Relaxed surfaces of BaHfN2 (P4/nmm)

Miller indices refer to the conventional cell with roughly a = 4.1 Å, c = 8.3 Å. A slab's termination, or an adsorbate's site, needn't be the most stable one. Unless it was free, the lattice is the bulk crystal's, which may come from another functional.

A (001) slab (2 Ba, 2 Hf and 4 N atoms), relaxed in RPBE:
8
Lattice="4.1772 0 0 0 4.1772 0 0 0 21.7635" pbc="T T F"
Ba 1.044 1.044 7.854
N 3.133 3.133 8.158
Hf 3.133 3.133 10.149
N 3.133 1.044 10.882
N 1.044 3.133 10.882
Hf 1.044 1.044 11.614
N 1.044 1.044 13.606
Ba 3.133 3.133 13.91

A (001) slab with C added as an adsorbate (4 Ba, 1 C, 4 Hf and 8 N atoms, net moment 1.9 μB), relaxed in RPBE with the first 10 atoms held:
17
Lattice="4.1772 4.1772 0 -4.1772 4.1772 0 0 0 21.7635" pbc="T T F"
Ba 1.044 1.044 6.604
Ba 1.044 5.222 6.604
N -1.044 3.133 6.908
N 3.133 3.133 6.908
Hf -1.044 3.133 8.899
Hf 3.133 3.133 8.899
N -1.044 1.044 9.632
N -3.133 3.133 9.632
N 1.044 3.133 9.632
N -1.044 5.222 9.632
Hf -3.123 5.222 10.337
Hf 1.041 5.222 10.4
N -3.076 5.223 12.409
N 0.919 5.221 12.388
Ba -0.866 3.205 12.981
Ba -0.867 7.244 12.977
C -3.028 5.224 13.704

A (001) slab (4 Ba, 4 Hf and 8 N atoms), relaxed in RPBE with the first 10 atoms held:
16
Lattice="4.1772 4.1772 0 -4.1772 4.1772 0 0 0 21.7635" pbc="T T F"
Ba 1.044 1.044 6.604
Ba 1.044 5.222 6.604
N -1.044 3.133 6.908
N 3.133 3.133 6.908
Hf -1.044 3.133 8.899
Hf 3.133 3.133 8.899
N -1.044 1.044 9.632
N -3.133 3.133 9.632
N 1.044 3.133 9.632
N -1.044 5.222 9.632
Hf -3.128 5.222 10.364
Hf 1.048 5.222 10.364
N 0.98 1.044 12.357
N 0.979 5.221 12.356
Ba -0.923 3.135 12.673
Ba -0.923 7.312 12.672
